Relaxed structures: Im-3m Ta(111) on P-3c1 Mg4Ta2O9(0001)

4 cells of Ta(111) on 3 of Mg4Ta2O9(0001), with [01-1] along [1-100]; the film is strained by −4.5% and −4.5% in the plane and +4.7% along its normal. The learned potential PET-MAD placed the film on the substrate, for up to three pairs of terminations. DFT then relaxed up to 6 Å on each side of the interface, with the rest of the substrate held and the rest of the film rigid, and the same atoms of each slab alone.

The interface (Mg36O81Ta70), relaxed in r2SCAN+rVV10:
187
Lattice="0 8.8946 0 -7.7029 -4.4473 0 0 0 46.08" pbc="T T F"
Mg -5.136 2.961 6.655
Mg 0 2.961 6.655
Mg -2.568 7.409 6.655
O -5.867 -1.52 7.043
O -3.458 0.121 7.043
O -6.083 1.387 7.04
O -0.947 1.387 7.04
O -3.299 2.927 7.043
O -6.026 4.568 7.043
O -0.89 4.568 7.043
O -3.515 5.834 7.04
O -0.732 7.375 7.043
Ta -5.136 -0.004 7.873
Ta -2.568 4.443 7.873
Ta -0.001 8.89 7.873
Mg -2.568 1.479 8.405
Mg -5.136 5.926 8.405
Mg -0.001 5.926 8.405
O -6.956 -3.149 9.359
O -4.386 -1.299 9.361
O -6.635 -0.003 9.359
O -1.5 -0.003 9.359
O -4.389 1.298 9.359
O -6.954 3.148 9.361
O -1.819 3.148 9.361
O -4.067 4.444 9.359
O -1.821 5.745 9.359
Mg -2.569 -1.483 10.228
Mg -5.136 2.964 10.228
Mg -0.001 2.964 10.228
Ta -5.135 0 10.854
Ta 0 0 10.854
Ta -2.567 4.447 10.854
O -6.103 -1.423 11.673
O -3.419 -0.127 11.673
O -5.883 1.55 11.673
O -0.748 1.55 11.673
O -3.536 3.025 11.673
O -5.987 4.32 11.673
O -0.851 4.32 11.673
O -3.316 5.997 11.673
O -0.968 7.472 11.673
Mg -5.135 -2.965 12.626
Mg -2.568 1.482 12.626
Mg 0 5.93 12.626
Mg -2.568 -1.482 13.077
Mg -5.135 2.965 13.077
Mg 0 2.965 13.077
O -6.735 -3.025 14.031
O -4.387 -1.55 14.031
O -6.852 0.127 14.031
O -1.716 0.127 14.031
O -4.167 1.423 14.031
O -6.955 2.897 14.031
O -1.819 2.897 14.031
O -4.284 4.574 14.031
O -1.6 5.87 14.031
Ta -5.135 0 14.84
Ta 0 0 14.84
Ta -2.568 4.447 14.84
Mg -5.135 -2.965 15.509
Mg -2.568 1.482 15.509
Mg 0 5.93 15.509
O -5.878 -1.287 16.342
O -3.65 0 16.342
O -5.878 1.287 16.342
O -0.743 1.287 16.342
O -3.31 3.161 16.342
O -6.217 4.447 16.342
O -1.082 4.447 16.342
O -3.31 5.734 16.342
O -0.743 7.608 16.342
Mg -2.568 -1.482 17.175
Mg -5.135 2.965 17.175
Mg 0 2.965 17.175
Ta -5.135 0 17.843
Ta 0 0 17.843
Ta -2.568 4.447 17.843
O -6.955 -2.897 18.653
O -4.167 -1.423 18.653
O -6.852 -0.127 18.653
O -1.716 -0.127 18.653
O -4.387 1.55 18.653
O -6.735 3.025 18.653
O -1.6 3.025 18.653
O -4.284 4.32 18.653
O -1.819 5.997 18.653
Mg -5.135 -2.965 19.606
Mg -2.568 1.482 19.606
Mg 0 5.93 19.606
Mg -2.568 -1.482 20.057
Mg -5.135 2.965 20.057
Mg 0 2.965 20.057
O -5.883 -1.55 21.01
O -3.419 0.127 21.01
O -6.103 1.423 21.01
O -0.968 1.423 21.01
O -3.316 2.898 21.01
O -5.987 4.574 21.01
O -0.851 4.574 21.01
O -3.536 5.87 21.01
O -0.748 7.345 21.01
Ta -5.15 0.011 21.838
Ta -7.699 4.437 21.823
Ta -2.548 4.449 21.805
Mg -5.118 -2.952 22.483
Mg -2.564 1.463 22.454
Mg -0.015 5.936 22.51
O -6.914 -3.148 23.327
O -6.584 -0.007 23.312
O -1.487 0.012 23.312
O -4.352 1.312 23.316
O -1.878 3.141 23.285
O -6.969 3.177 23.29
O -1.889 5.745 23.291
O -4.351 -1.289 23.407
O -4.119 4.409 23.395
Mg -7.698 -1.458 24.097
Mg -5.252 2.937 24.194
Mg -2.508 7.396 24.303
Ta -0.052 0.074 24.824
Ta -2.665 4.38 24.777
Ta -4.956 0.053 24.864
O -0.848 4.319 25.368
O -5.84 1.565 25.499
O -0.711 1.637 25.539
O -0.909 7.468 25.519
O -3.318 0.026 25.77
O -6.056 4.257 25.753
O -3.208 5.943 25.786
O -5.931 -1.266 25.897
Mg -7.674 1.418 26.116
O -3.275 3.231 26.13
Mg -5.109 5.845 26.56
Mg -1.208 3.02 26.85
Ta -2.715 0.595 27.722
Ta -6.359 3.467 27.86
Ta -2.52 5.791 27.907
Ta -6.298 -0.9 27.98
Ta -3.714 3.281 28.445
Ta -0.009 1.169 28.792
Ta -7.684 1.151 28.976
Ta -3.879 -1.185 29.122
Ta -5.098 5.452 29.623
Ta -5.066 1.208 29.682
Ta -1.272 3.345 29.722
Ta -1.203 7.837 29.771
Ta -6.404 -1.097 30.828
Ta -2.537 1.123 30.784
Ta -6.342 3.376 30.788
Ta -2.533 5.535 30.799
Ta -7.672 -3.339 31.778
Ta -7.654 1.158 31.813
Ta -3.805 3.311 31.772
Ta -3.809 -1.119 31.857
Ta -5.076 1.132 32.796
Ta -1.236 3.354 32.789
Ta -5.085 5.553 32.787
Ta -1.226 7.815 32.815
Ta -6.372 -1.109 33.824
Ta -2.521 1.115 33.824
Ta -6.372 3.338 33.824
Ta -2.521 5.562 33.824
Ta -7.655 -3.332 34.814
Ta -3.804 -1.109 34.814
Ta -7.655 1.115 34.814
Ta -3.804 3.339 34.814
Ta -5.088 1.115 35.826
Ta -1.236 3.338 35.826
Ta -5.088 5.562 35.826
Ta -1.236 7.786 35.826
Ta -6.371 -1.107 36.766
Ta -2.52 1.116 36.766
Ta -6.371 3.34 36.766
Ta -2.52 5.564 36.766
Ta -7.651 -3.331 37.895
Ta -3.8 -1.107 37.895
Ta -7.651 1.116 37.895
Ta -3.8 3.34 37.895
Ta -5.082 1.114 38.7
Ta -1.23 3.338 38.7
Ta -5.082 5.561 38.7
Ta -1.23 7.785 38.7
Ta -6.37 -1.111 39.558
Ta -2.518 1.113 39.558
Ta -6.37 3.336 39.558
Ta -2.518 5.56 39.558

The strained slab of Im-3m Ta(111) alone (Ta52), relaxed in r2SCAN+rVV10:
52
Lattice="0 8.8946 0 -7.7029 -4.4473 0 0 0 25.6" pbc="T T F"
Ta -6.311 -1.095 7.044
Ta -2.46 1.129 7.044
Ta -6.313 3.352 7.044
Ta -2.461 5.575 7.044
Ta -7.597 -3.321 7.857
Ta -3.745 -1.097 7.857
Ta -7.597 1.126 7.857
Ta -3.746 3.35 7.857
Ta -5.018 1.146 8.687
Ta -1.167 3.369 8.686
Ta -5.018 5.593 8.686
Ta -1.167 7.817 8.686
Ta -6.314 -1.098 9.817
Ta -2.462 1.125 9.817
Ta -6.314 3.349 9.817
Ta -2.462 5.572 9.817
Ta -7.599 -3.324 10.759
Ta -3.747 -1.101 10.759
Ta -7.599 1.123 10.759
Ta -3.748 3.346 10.759
Ta -5.023 1.137 11.763
Ta -1.172 3.36 11.763
Ta -5.023 5.584 11.763
Ta -1.171 7.808 11.763
Ta -6.328 -1.123 12.797
Ta -2.477 1.101 12.797
Ta -6.328 3.324 12.797
Ta -2.477 5.548 12.797
Ta -7.611 -3.347 13.787
Ta -3.76 -1.123 13.787
Ta -7.611 1.101 13.787
Ta -3.76 3.324 13.787
Ta -5.044 1.1 14.798
Ta -1.192 3.324 14.798
Ta -5.044 5.548 14.798
Ta -1.192 7.771 14.798
Ta -6.327 -1.122 15.739
Ta -2.476 1.102 15.739
Ta -6.327 3.326 15.739
Ta -2.476 5.549 15.739
Ta -7.607 -3.345 16.868
Ta -3.756 -1.122 16.868
Ta -7.607 1.102 16.868
Ta -3.756 3.326 16.868
Ta -5.037 1.1 17.673
Ta -1.186 3.323 17.673
Ta -5.037 5.547 17.673
Ta -1.186 7.771 17.673
Ta -6.326 -1.125 18.531
Ta -2.474 1.098 18.531
Ta -6.326 3.322 18.531
Ta -2.474 5.546 18.531
